Relaxed structures: CaNiCu4

The amount of Mg in CaNiCu4 was varied, by putting it in place of one Ca atom in cells of 36 and 24 atoms. In each cell the atoms and the lattice relaxed.

CaNiCu4 (P-6m2), relaxed in GAM (VASP):
{"group": "P-6m2", "cell": {"a": 5.113, "c": 4.189}, "sites": [["Ca", "1a", 0, 0, 0], ["Cu", "1c", "1/3", "2/3", 0], ["Cu", "3k", 0.501, 0.002, 0.5], ["Ni", "1e", "2/3", "1/3", 0]]}

CaNiCu4 (P-6m2), relaxed in HSE03 (our DFT code):
{"group": "P-6m2", "cell": {"a": 5.061, "c": 4.047}, "sites": [["Ca", "1a", 0, 0, 0], ["Cu", "1c", "1/3", "2/3", 0], ["Cu", "3k", 0.5012, 0.0024, 0.5], ["Ni", "1e", "2/3", "1/3", 0]]}

CaNiCu4 (P-6m2), relaxed in HSE06 (our DFT code):
{"group": "P-6m2", "cell": {"a": 5.059, "c": 4.045}, "sites": [["Ca", "1a", 0, 0, 0], ["Cu", "1c", "1/3", "2/3", 0], ["Cu", "3k", 0.5012, 0.0024, 0.5], ["Ni", "1e", "2/3", "1/3", 0]]}

Mg substituting for Ca in CaNiCu4 (P-6m2), 16.7% Mg, relaxed in r2SCAN (our DFT code):
{"group": "P-62m", "cell": {"a": 8.619, "c": 7.929}, "sites": [["Ca", "1b", 0, 0, 0.5], ["Ca", "2c", "1/3", "2/3", 0], ["Ca", "2d", "1/3", "2/3", 0.5], ["Cu", "3f", 0, 0.316, 0], ["Cu", "3g", 0, 0.3377, 0.5], ["Cu", "6i", 0, 0.5008, 0.243], ["Cu", "12l", 0.1649, 0.8332, 0.2523], ["Mg", "1a", 0, 0, 0], ["Ni", "3f", 0, 0.6827, 0], ["Ni", "3g", 0, 0.6625, 0.5]]}

Mg substituting for Ca in CaNiCu4 (P-6m2), 16.7% Mg, relaxed in PBEsol (our DFT code):
{"group": "P-62m", "cell": {"a": 8.563, "c": 7.914}, "sites": [["Ca", "1b", 0, 0, 0.5], ["Ca", "2c", "1/3", "2/3", 0], ["Ca", "2d", "1/3", "2/3", 0.5], ["Cu", "3f", 0, 0.3175, 0], ["Cu", "3g", 0, 0.3376, 0.5], ["Cu", "6i", 0, 0.5007, 0.2435], ["Cu", "12l", 0.165, 0.8332, 0.2523], ["Mg", "1a", 0, 0, 0], ["Ni", "3f", 0, 0.6811, 0], ["Ni", "3g", 0, 0.6625, 0.5]]}

Mg substituting for Ca in CaNiCu4 (P-6m2), 16.7% Mg, relaxed in GAM (VASP):
{"group": "P-62m", "cell": {"a": 8.817, "c": 8.345}, "sites": [["Ca", "1b", 0, 0, 0.5], ["Ca", "2c", "1/3", "2/3", 0], ["Ca", "2d", "1/3", "2/3", 0.5], ["Cu", "3f", 0, 0.3214, 0], ["Cu", "3g", 0, 0.3363, 0.5], ["Cu", "6i", 0, 0.501, 0.2451], ["Cu", "12l", 0.1641, 0.8339, 0.2517], ["Mg", "1a", 0, 0, 0], ["Ni", "3f", 0, 0.6773, 0], ["Ni", "3g", 0, 0.6638, 0.5]]}

Mg substituting for Ca in CaNiCu4 (P-6m2), 16.7% Mg, relaxed in HSE03 (our DFT code):
{"group": "P-62m", "cell": {"a": 8.74, "c": 8.043}, "sites": [["Ca", "1b", 0, 0, 0.5], ["Ca", "2c", "1/3", "2/3", 0], ["Ca", "2d", "1/3", "2/3", 0.5], ["Cu", "3f", 0, 0.6855, 0], ["Cu", "3g", 0, 0.6617, 0.5], ["Cu", "6i", 0, 0.4989, 0.242], ["Cu", "12l", 0.1646, 0.3316, 0.2527], ["Mg", "1a", 0, 0, 0], ["Ni", "3f", 0, 0.3156, 0], ["Ni", "3g", 0, 0.3383, 0.5]]}

Mg substituting for Ca in CaNiCu4 (P-6m2), 16.7% Mg, relaxed in HSE06 (our DFT code):
{"group": "P-62m", "cell": {"a": 8.737, "c": 8.036}, "sites": [["Ca", "1b", 0, 0, 0.5], ["Ca", "2c", "1/3", "2/3", 0], ["Ca", "2d", "1/3", "2/3", 0.5], ["Cu", "3f", 0, 0.6855, 0], ["Cu", "3g", 0, 0.6617, 0.5], ["Cu", "6i", 0, 0.4989, 0.242], ["Cu", "12l", 0.1646, 0.3316, 0.2527], ["Mg", "1a", 0, 0, 0], ["Ni", "3f", 0, 0.3157, 0], ["Ni", "3g", 0, 0.3383, 0.5]]}

Mg substituting for Ca in CaNiCu4 (P-6m2), 25% Mg, relaxed in r2SCAN (our DFT code):
{"group": "Fmm2", "cell": {"a": 7.962, "b": 9.9, "c": 17.137}, "sites": [["Ca", "4a", 0, 0, 0.5004], ["Ca", "8c", 0, 0.2495, 0.7497], ["Cu", "4a", 0, 0, 0.3325], ["Cu", "4a", 0, 0, 0.8404], ["Cu", "8b", 0.25, 0.25, 0.4996], ["Cu", "8c", 0, 0.2381, 0.08], ["Cu", "8d", 0.2499, 0, 0.7496], ["Cu", "16e", 0.2461, 0.1242, 0.6242], ["Cu", "16e", 0.2464, 0.1254, 0.3762], ["Mg", "4a", 0, 0, 0], ["Ni", "4a", 0, 0, 0.1605], ["Ni", "4a", 0, 0, 0.6676], ["Ni", "8c", 0, 0.2398, 0.9195]]}

Mg substituting for Ca in CaNiCu4 (P-6m2), 25% Mg, relaxed in PBEsol (our DFT code):
{"group": "Fmm2", "cell": {"a": 7.944, "b": 9.842, "c": 17.033}, "sites": [["Ca", "4a", 0, 0, 0.5004], ["Ca", "8c", 0, 0.2495, 0.7497], ["Cu", "4a", 0, 0, 0.3325], ["Cu", "4a", 0, 0, 0.8398], ["Cu", "8b", 0.25, 0.25, 0.4996], ["Cu", "8c", 0, 0.2391, 0.0803], ["Cu", "8d", 0.2499, 0, 0.7496], ["Cu", "16e", 0.2464, 0.1242, 0.6243], ["Cu", "16e", 0.2466, 0.1254, 0.3761], ["Mg", "4a", 0, 0, 0], ["Ni", "4a", 0, 0, 0.1612], ["Ni", "4a", 0, 0, 0.6676], ["Ni", "8c", 0, 0.2408, 0.9192]]}

Mg substituting for Ca in CaNiCu4 (P-6m2), 25% Mg, relaxed in GAM (VASP):
{"group": "Fmm2", "cell": {"a": 8.387, "b": 10.134, "c": 17.504}, "sites": [["Ca", "4a", 0, 0, 0.5003], ["Ca", "8c", 0, 0.2498, 0.7498], ["Cu", "4a", 0, 0, 0.3328], ["Cu", "4a", 0, 0, 0.8386], ["Cu", "8b", 0.25, 0.25, 0.4996], ["Cu", "8c", 0, 0.2415, 0.0807], ["Cu", "8d", 0.2498, 0, 0.7496], ["Cu", "16e", 0.2474, 0.1237, 0.6238], ["Cu", "16e", 0.2475, 0.1251, 0.3766], ["Mg", "4a", 0, 0, 0.0001], ["Ni", "4a", 0, 0, 0.1622], ["Ni", "4a", 0, 0, 0.6672], ["Ni", "8c", 0, 0.2425, 0.9189]]}

Mg substituting for Ca in CaNiCu4 (P-6m2), 25% Mg, relaxed in HSE03 (our DFT code):
{"group": "Fmm2", "cell": {"a": 8.102, "b": 10.025, "c": 17.336}, "sites": [["Ca", "4a", 0, 0, 0.5005], ["Ca", "8c", 0, 0.2493, 0.7497], ["Cu", "4a", 0, 0, 0.3324], ["Cu", "4a", 0, 0, 0.8411], ["Cu", "8b", 0.25, 0.25, 0.4995], ["Cu", "8c", 0, 0.2373, 0.0797], ["Cu", "8d", 0.2499, 0, 0.7495], ["Cu", "16e", 0.2458, 0.124, 0.6242], ["Cu", "16e", 0.246, 0.1255, 0.3762], ["Mg", "4a", 0, 0, 0.0001], ["Ni", "4a", 0, 0, 0.16], ["Ni", "4a", 0, 0, 0.6676], ["Ni", "8c", 0, 0.2388, 0.9198]]}

Mg substituting for Ca in CaNiCu4 (P-6m2), 25% Mg, relaxed in HSE06 (our DFT code):
{"group": "Fmm2", "cell": {"a": 8.095, "b": 10.021, "c": 17.332}, "sites": [["Ca", "4a", 0, 0, 0.5005], ["Ca", "8c", 0, 0.2493, 0.7497], ["Cu", "4a", 0, 0, 0.3324], ["Cu", "4a", 0, 0, 0.8411], ["Cu", "8b", 0.25, 0.25, 0.4995], ["Cu", "8c", 0, 0.2374, 0.0797], ["Cu", "8d", 0.2498, 0, 0.7495], ["Cu", "16e", 0.2458, 0.124, 0.6242], ["Cu", "16e", 0.246, 0.1255, 0.3763], ["Mg", "4a", 0, 0, 0.0001], ["Ni", "4a", 0, 0, 0.16], ["Ni", "4a", 0, 0, 0.6676], ["Ni", "8c", 0, 0.2388, 0.9199]]}
